Relaxed structures from a DFT study of NH2 adsorbed on Si(111), with one H on each top Si atom

They can include metastable forms and reference structures, such as a clean host or a free molecule. Learned potentials proposed many of the starting structures, and made any amorphous part.

A slab (H20NSi54, net moment 1 μB), relaxed in r2SCAN+rVV10 with the first 27 atoms held:
75
Lattice="11.531 0 0 -5.7655 9.9862 0 0 0 27" pbc="T T F"
H 1.922 1.11 5
H 5.766 1.11 5
H 9.609 1.11 5
H 0 4.438 5
H 3.844 4.438 5
H 7.687 4.438 5
H -1.922 7.767 5
H 1.922 7.767 5
H 5.766 7.767 5
Si 1.922 1.11 6.496
Si 5.766 1.11 6.496
Si 9.609 1.11 6.496
Si 0 4.438 6.496
Si 3.844 4.438 6.496
Si 7.687 4.438 6.496
Si -1.922 7.767 6.496
Si 1.922 7.767 6.496
Si 5.766 7.767 6.496
Si 0 0 7.28
Si 3.844 0 7.28
Si 7.687 0 7.28
Si -1.922 3.329 7.28
Si 1.922 3.329 7.28
Si 5.766 3.329 7.28
Si -3.844 6.657 7.28
Si 0 6.657 7.28
Si 3.844 6.657 7.28
Si 7.69 -0.001 9.63
Si -1.92 3.328 9.63
Si 1.922 3.326 9.627
Si 5.773 3.325 9.629
Si -3.831 6.661 9.624
Si -0.009 6.662 9.625
Si 3.847 6.659 9.628
Si -5.762 9.985 9.63
Si -1.918 9.974 9.624
Si 0.004 2.215 10.406
Si 3.85 2.21 10.381
Si 7.699 2.213 10.404
Si -1.914 5.545 10.409
Si 1.923 5.547 10.377
Si 5.776 5.547 10.382
Si -3.837 8.873 10.412
Si 0.007 8.871 10.409
Si 3.85 8.876 10.406
Si 3.849 2.174 12.725
Si 1.895 5.563 12.722
Si 5.806 5.566 12.728
Si 0.003 2.213 12.756
Si 7.697 2.214 12.755
Si -1.913 5.55 12.763
Si -3.833 8.871 12.768
Si 0.004 8.868 12.763
Si 3.851 8.878 12.755
Si 3.854 4.431 13.257
Si 1.926 1.105 13.52
Si 5.781 1.103 13.516
Si 9.618 1.105 13.524
Si 0.007 4.426 13.515
Si 7.701 4.428 13.517
Si -1.911 7.761 13.532
Si 1.937 7.767 13.515
Si 5.772 7.768 13.52
H 1.956 1.134 15.022
H 5.759 1.128 15.018
H 9.62 1.103 15.023
H 0.048 4.435 15.017
H 7.67 4.434 15.019
H 1.95 7.727 15.017
H 5.762 7.73 15.022
H -1.904 7.757 15.031
N 3.861 4.426 15.227
H 3.041 3.936 15.589
H 4.696 3.957 15.58
H 3.853 5.381 15.589
